Relaxed structures: Im-3m W(110) on I41/amd Mo2N(101)

8 cells of W(110) on 3 of Mo2N(101), with [1-1-2] along [1-3-1]; the film is strained by +1.0% and +0.6% in the plane and −0.5% along its normal. The learned potential PET-MAD placed the film on the substrate, for up to three pairs of terminations. DFT then relaxed up to 6 Å on each side of the interface, with the rest of the substrate held and the rest of the film rigid, and the same atoms of each slab alone.

The interface (Mo48N24W48), relaxed in r2SCAN+rVV10:
120
Lattice="6.3829 4.4924 0 -6.3829 4.4924 0 0 0 40.32" pbc="T T F"
N -2.135 1.973 6.732
N 2.12 1.973 6.732
N -0.008 6.466 6.732
Mo -0.005 1.972 6.957
Mo -2.133 6.464 6.957
Mo 2.123 6.464 6.957
N -0.007 0.134 7.608
N -2.134 4.626 7.608
N 2.121 4.626 7.608
Mo -4.259 4.707 7.774
Mo -0.004 4.707 7.774
Mo 4.252 4.707 7.774
Mo -2.125 2.884 8.608
Mo 2.13 2.884 8.608
Mo 0.003 7.376 8.608
Mo -0.001 1.282 9.483
Mo -2.129 5.774 9.483
Mo 2.127 5.774 9.483
Mo -4.256 4.1 10.412
Mo -0.001 4.1 10.412
Mo 4.255 4.1 10.412
N -2.134 3.945 10.506
N 2.122 3.945 10.506
N -0.006 8.438 10.506
N -0.004 2.214 11.387
N -2.132 6.706 11.387
N 2.124 6.706 11.387
Mo -2.128 2.106 11.469
Mo 2.128 2.106 11.469
Mo 0 6.599 11.469
Mo 0 0.364 12.406
Mo -2.128 4.856 12.406
Mo 2.128 4.856 12.406
Mo -4.255 3.31 13.238
Mo 0 3.31 13.238
Mo 4.255 3.31 13.238
N 0 1.47 14.227
Mo -2.128 1.567 14.175
Mo 2.128 1.567 14.175
N -2.128 5.962 14.227
N 2.128 5.962 14.227
Mo 0 6.06 14.175
Mo -2.128 4.122 15.217
Mo 2.128 4.122 15.217
N -4.255 4.22 15.164
N 0 4.22 15.164
N 4.255 4.22 15.164
Mo 0 8.614 15.217
Mo 0.044 2.364 16.16
Mo -2.129 6.886 16.176
Mo 2.083 6.856 16.16
Mo 4.255 5.235 17.037
Mo -4.269 5.345 16.957
Mo 0.015 5.344 16.957
Mo 2.15 3.595 17.846
Mo -0.023 8.087 17.846
Mo -2.127 3.4 17.921
N -4.259 3.541 17.984
N 0.004 3.541 17.984
N 4.255 3.412 18.067
Mo -0.074 1.645 18.828
N 2.135 1.776 18.826
Mo 2.201 6.137 18.828
N -0.008 6.268 18.826
N 4.255 5.941 19.134
Mo -2.128 6.099 19.138
Mo -4.194 4.46 19.906
Mo -0.062 4.46 19.907
Mo 4.255 4.2 20.322
Mo 1.864 2.783 20.591
Mo -2.128 2.957 20.571
Mo 0.263 7.276 20.59
W -2.128 5.59 22.245
W 1.021 0.995 22.53
W 1.106 5.487 22.53
W -3.802 3.282 22.566
W -0.454 3.282 22.566
W 4.255 5.575 22.693
W 2.763 3.325 22.798
W -0.635 7.817 22.798
W -2.128 3.344 24.786
W 1.051 3.297 24.843
W -3.718 5.531 24.773
W -0.538 5.531 24.773
W 1.076 7.789 24.843
W -0.52 1.082 24.861
W 4.255 3.287 24.903
W 2.647 5.574 24.861
W 1.071 1.059 27.039
W -3.717 3.315 27.047
W -0.539 3.315 27.047
W -2.128 5.55 27.037
W 1.056 5.552 27.039
W 4.255 5.566 27.038
W 2.651 3.303 27.062
W -0.524 7.795 27.062
W -0.532 1.063 29.267
W -2.128 3.309 29.267
W 1.064 3.309 29.267
W 4.255 3.309 29.267
W -3.723 5.555 29.267
W -0.532 5.555 29.267
W 2.66 5.555 29.267
W 1.064 7.801 29.267
W 1.066 1.06 31.483
W -3.721 3.306 31.483
W -0.529 3.306 31.483
W 2.662 3.306 31.483
W -2.125 5.553 31.483
W 1.066 5.553 31.483
W 4.258 5.553 31.483
W -0.529 7.799 31.483
W -0.523 1.058 33.62
W -2.119 3.304 33.62
W 1.073 3.304 33.62
W 4.264 3.304 33.62
W -3.715 5.55 33.62
W -0.523 5.55 33.62
W 2.668 5.55 33.62
W 1.072 7.796 33.62

The strained slab of Im-3m W(110) alone (W48), relaxed in r2SCAN+rVV10:
48
Lattice="6.3829 4.4924 0 -6.3829 4.4924 0 0 0 24" pbc="T T F"
W 1.068 1.17 6.511
W -3.72 3.416 6.511
W -0.528 3.416 6.511
W 2.663 3.416 6.511
W -2.124 5.662 6.511
W 1.068 5.662 6.511
W 4.259 5.662 6.511
W -0.528 7.909 6.511
W -0.53 1.169 8.656
W -2.125 3.416 8.656
W 1.066 3.416 8.656
W 4.257 3.416 8.656
W -3.721 5.662 8.656
W -0.53 5.662 8.656
W 2.662 5.662 8.656
W 1.066 7.908 8.656
W 1.065 1.17 10.895
W -3.722 3.416 10.895
W -0.531 3.416 10.895
W 2.661 3.416 10.895
W -2.127 5.662 10.895
W 1.065 5.662 10.895
W 4.256 5.662 10.895
W -0.531 7.908 10.895
W -0.531 1.17 13.112
W -2.127 3.416 13.112
W 1.065 3.416 13.112
W 4.256 3.416 13.112
W -3.722 5.663 13.112
W -0.531 5.663 13.112
W 2.66 5.663 13.112
W 1.065 7.909 13.112
W 1.067 1.168 15.328
W -3.72 3.414 15.328
W -0.528 3.414 15.328
W 2.663 3.414 15.328
W -2.124 5.66 15.328
W 1.067 5.66 15.328
W 4.259 5.66 15.328
W -0.528 7.906 15.328
W -0.522 1.165 17.465
W -2.118 3.411 17.465
W 1.073 3.411 17.465
W 4.265 3.411 17.465
W -3.714 5.657 17.465
W -0.522 5.657 17.465
W 2.669 5.657 17.465
W 1.073 7.904 17.465

The interface (Mo48N24W48), relaxed in r2SCAN+rVV10:
120
Lattice="6.3829 4.4924 0 -6.3829 4.4924 0 0 0 40.32" pbc="T T F"
N 0 0.082 6.753
N -2.128 4.574 6.753
N 2.128 4.574 6.753
Mo -4.255 4.817 6.958
Mo 0.001 4.817 6.958
Mo 4.256 4.817 6.958
Mo -2.124 2.863 7.77
Mo 2.131 2.863 7.77
Mo 0.004 7.355 7.77
Mo 0.006 1.319 8.524
Mo -2.122 5.812 8.524
Mo 2.133 5.812 8.524
Mo -4.252 4.06 9.391
Mo 0.004 4.06 9.391
Mo 4.259 4.06 9.391
N -2.131 3.928 9.541
N 2.125 3.928 9.541
N -0.003 8.42 9.541
N -0.003 2.241 10.47
N -2.13 6.734 10.47
N 2.125 6.734 10.47
Mo -2.126 2.125 10.62
Mo 2.129 2.125 10.62
Mo 0.001 6.617 10.62
Mo 0.004 0.396 11.459
Mo -2.124 4.888 11.459
Mo 2.131 4.888 11.459
Mo -4.255 3.31 12.29
Mo 0 3.31 12.29
Mo 4.255 3.31 12.29
Mo -2.128 1.567 13.227
Mo 2.128 1.567 13.227
Mo 0 6.06 13.227
N 0 1.47 13.279
N -2.128 5.962 13.279
N 2.128 5.962 13.279
N -4.255 4.22 14.216
N 0 4.22 14.216
N 4.255 4.22 14.216
Mo -2.128 4.122 14.269
Mo 2.128 4.122 14.269
Mo 0 8.614 14.269
Mo 0 2.379 15.206
Mo -2.128 6.872 15.206
Mo 2.128 6.872 15.206
Mo -4.254 5.371 15.993
Mo 0.005 5.358 15.997
Mo 4.25 5.359 15.996
Mo 2.127 3.528 16.936
Mo -2.124 3.503 16.991
N -4.255 3.55 16.966
N 0.002 3.554 17
N 4.253 3.554 16.998
Mo -0.004 7.994 16.993
Mo -0.025 1.694 17.949
Mo -2.101 6.188 17.949
N -2.134 1.631 18.021
N 2.128 1.684 17.959
N 0.007 6.122 18.022
Mo 2.127 6.214 17.963
Mo -4.256 4.313 18.951
Mo -0.078 4.27 19.047
Mo 4.334 4.271 19.045
Mo 2.127 2.786 19.804
Mo -2.169 2.733 19.903
Mo 0.043 7.227 19.905
Mo 0.067 0.896 20.478
Mo 2.13 5.293 20.472
Mo -2.197 5.384 20.478
N -4.256 5.423 20.658
N -0.035 5.337 20.83
N 4.29 5.334 20.831
W 0.523 3.92 22.352
W 3.722 3.921 22.358
W -1.152 1.736 22.623
W 2.123 1.683 22.578
W -0.985 6.23 22.623
W -2.683 3.931 22.683
W 0.545 8.424 22.684
W 2.121 6.304 22.759
W 2.122 3.94 24.715
W 0.521 1.734 24.796
W -1.051 3.967 24.788
W 5.296 3.967 24.789
W -2.659 6.226 24.796
W 0.521 6.185 24.834
W 3.724 6.185 24.834
W -4.261 3.993 24.877
W -1.067 1.712 27.029
W 2.122 1.728 27.032
W -2.659 3.963 27.029
W 0.53 3.957 27.021
W 3.714 3.957 27.021
W -1.072 6.205 27.029
W 2.122 6.194 27.032
W 0.521 8.456 27.029
W 0.527 1.713 29.248
W -4.26 3.959 29.248
W -1.069 3.959 29.248
W 2.123 3.959 29.248
W 5.314 3.959 29.248
W -2.664 6.205 29.248
W 0.527 6.205 29.248
W 3.718 6.205 29.248
W -1.066 1.71 31.464
W 2.125 1.71 31.464
W -2.662 3.957 31.464
W 0.53 3.957 31.464
W 3.721 3.957 31.464
W -1.066 6.203 31.464
W 2.125 6.203 31.464
W 0.53 8.449 31.464
W 0.536 1.708 33.601
W -4.251 3.954 33.601
W -1.06 3.954 33.601
W 2.131 3.954 33.601
W 5.323 3.954 33.601
W -2.656 6.2 33.601
W 0.536 6.2 33.601
W 3.727 6.2 33.601
